Relaxed crystal structures

Li3MnO3 (P42/mnm), relaxed in r2SCAN:
{"group": "P4_2/mnm", "cell": {"a": 8.966, "c": 3.429}, "sites": [["Li", "4f", 0.1741, 0.1741, 0], ["Li", "8i", 0.1449, 0.5944, 0], ["Mn", "4f", 0.3856, 0.3856, 0], ["O", "4g", 0.3989, 0.6011, 0], ["O", "8i", 0.1807, 0.3881, 0]]}

Na3FeO3 (P21/c), relaxed in r2SCAN:
{"group": "P2_1/c", "cell": {"a": 5.739, "b": 12.544, "c": 6.139, "beta": 121.91}, "sites": [["Na", "4e", 0.0367, 0.0151, 0.2797], ["Na", "4e", 0.0565, 0.2212, 0.6951], ["Na", "4e", 0.4324, 0.0962, 0.143], ["Fe", "4e", 0.4156, 0.6643, 0.7412], ["O", "4e", 0.0479, 0.6276, 0.5466], ["O", "4e", 0.3211, 0.0631, 0.6976], ["O", "4e", 0.4656, 0.7305, 0.0419]]}

Na3CoO3 (P-1), relaxed in r2SCAN:
{"group": "P-1", "cell": {"a": 5.68, "b": 5.863, "c": 6.315, "alpha": 64.66, "beta": 89.21, "gamma": 85.45}, "sites": [["Na", "2i", 0.0632, 0.2446, 0.2569], ["Na", "2i", 0.3552, 0.731, 0.0211], ["Na", "2i", 0.4393, 0.7297, 0.5557], ["Co", "2i", 0.1409, 0.3073, 0.6918], ["O", "2i", 0.1928, 0.5744, 0.3756], ["O", "2i", 0.2429, 0.0286, 0.6556], ["O", "2i", 0.254, 0.4061, 0.9004]]}

Cs3FeO3 (P21/c), relaxed in r2SCAN:
{"group": "P2_1/c", "cell": {"a": 7.33, "b": 12.115, "c": 7.809, "beta": 106.38}, "sites": [["Cs", "4e", 0.0292, 0.2471, 0.3871], ["Cs", "4e", 0.3328, 0.0073, 0.628], ["Cs", "4e", 0.4471, 0.7055, 0.5017], ["Fe", "4e", 0.1584, 0.0106, 0.1406], ["O", "4e", 0.1128, 0.5293, 0.3896], ["O", "4e", 0.2664, 0.6068, 0.7879], ["O", "4e", 0.2968, 0.1388, 0.2146]]}

Rb3MnO3 (P21/c), relaxed in r2SCAN:
{"group": "P2_1/c", "cell": {"a": 6.899, "b": 11.798, "c": 7.033, "beta": 99.06}, "sites": [["Rb", "4e", 0.0068, 0.2251, 0.0695], ["Rb", "4e", 0.3428, 0.512, 0.6432], ["Rb", "4e", 0.4687, 0.2085, 0.4969], ["Mn", "4e", 0.1553, 0.5036, 0.1543], ["O", "4e", 0.1036, 0.0706, 0.4055], ["O", "4e", 0.2683, 0.1161, 0.8008], ["O", "4e", 0.2987, 0.6246, 0.2694]]}

Rb3FeO3 (C2/m), relaxed in r2SCAN:
{"group": "C2/m", "cell": {"a": 7.432, "b": 11.475, "c": 6.777, "beta": 104.05}, "sites": [["Rb", "4g", 0, 0.1885, 0], ["Rb", "4h", 0, 0.2638, 0.5], ["Rb", "4i", 0.3739, 0, 0.1529], ["Fe", "4i", 0.1625, 0, 0.6437], ["O", "4i", 0.0969, 0, 0.3472], ["O", "8j", 0.2161, 0.3675, 0.2355]]}

Na3NiO3 (P-1), relaxed in r2SCAN:
{"group": "P-1", "cell": {"a": 5.705, "b": 5.808, "c": 6.285, "alpha": 64.77, "beta": 89.1, "gamma": 85.98}, "sites": [["Na", "2i", 0.0585, 0.2703, 0.4427], ["Na", "2i", 0.1408, 0.2629, 0.9835], ["Na", "2i", 0.4363, 0.7604, 0.7444], ["Ni", "2i", 0.3717, 0.6866, 0.3122], ["O", "2i", 0.2417, 0.5954, 0.1018], ["O", "2i", 0.2552, 0.9669, 0.3469], ["O", "2i", 0.3076, 0.4204, 0.6281]]}

K3FeO3 (C2/m), relaxed in r2SCAN:
{"group": "C2/m", "cell": {"a": 7.122, "b": 11.039, "c": 6.463, "beta": 102.57}, "sites": [["K", "4g", 0, 0.1871, 0], ["K", "4h", 0, 0.2618, 0.5], ["K", "4i", 0.3747, 0, 0.1458], ["Fe", "4i", 0.1683, 0, 0.6425], ["O", "4i", 0.0985, 0, 0.3345], ["O", "8j", 0.2075, 0.3625, 0.2345]]}
